Relaxed point defects in Ba4TeAs2 (Cc)

Each is one defect in a periodic cell, named by the atoms that it adds and removes. Nearby atoms may have rearranged, and its site needn't be the most stable one. Unless it was free, the lattice is the bulk crystal's, which may come from another functional.

One Te vacancy (As20Ba40Te9), relaxed in r2SCAN+rVV10:
69
Lattice="0 -14.2569 0 10.1723 7.1284 -7.1471 -5.1662 -28.5137 21.3297" pbc="T T T"
Ba 9.481 -7.186 -6.177
Te 7.646 -9.839 -4.461
Ba 9.356 -3.628 -4.483
Ba 5.948 -2.475 -3.637
Ba 8.261 0.861 -3.586
As 5.059 0.867 -2.73
Ba 6.959 -7.046 -2.601
As 3.808 -8.955 -1.768
As 8.854 -1.831 -1.776
Ba 6.805 -10.61 -0.932
Te 5.083 -4.394 -0.904
Ba 1.733 -3.497 -0.916
Ba 5.705 -15.1 -0.064
Ba 3.4 -11.787 -0.066
Ba 0.64 -7.988 -0.006
Ba 8.432 -4.6 0.031
As 2.515 -15.116 0.839
As 7.581 -7.976 0.832
Ba 4.372 -7.177 0.947
As 6.334 -12.438 1.765
As 1.284 -5.298 1.787
Ba 4.342 -17.86 2.617
Te 2.531 -9.844 2.653
Ba 0.888 -16.732 3.488
Ba 3.174 -13.394 3.532
Ba 5.921 -9.606 3.476
As 5.043 -20.513 4.386
Ba 6.923 -14.315 4.419
As -0.024 -13.371 4.431
Ba 1.841 -7.062 4.501
As 3.816 -16.095 5.314
Te -0.019 -18.652 6.208
Ba 6.773 -17.783 6.189
Te 5.04 -11.559 6.177
Ba 1.681 -10.636 6.185
Ba 3.372 -18.918 7.036
Ba 5.671 -22.258 7.074
Ba 0.593 -15.102 7.102
As 2.473 -22.249 7.945
Ba 4.358 -14.324 8.033
Ba -0.719 -21.421 8.057
As 1.184 -26.673 8.912
As 6.29 -19.566 8.874
Ba 4.197 -25.016 9.732
Ba -0.848 -17.897 9.754
Te 2.497 -16.975 9.752
Ba 0.767 -23.842 10.584
Ba 3.125 -20.531 10.636
Ba -1.929 -27.68 10.686
As 4.999 -27.654 11.484
As -0.081 -20.548 11.491
Ba 1.803 -28.453 11.609
As 3.722 -23.217 12.436
As -1.328 -30.356 12.46
Te 5.015 -32.925 13.297
Ba 1.666 -32.008 13.299
Te -0.052 -25.797 13.315
Ba -1.756 -33.205 14.14
Ba 3.337 -26.043 14.15
Ba 0.583 -22.252 14.197
As 2.45 -29.375 15.054
As -2.623 -22.26 15.067
Ba -0.76 -28.574 15.171
As 1.192 -33.819 15.992
Te -2.613 -31.246 16.872
Ba -0.871 -25.008 16.854
Ba -4.283 -23.855 17.729
Ba -1.969 -34.786 17.756
Ba -3.308 -28.463 18.727
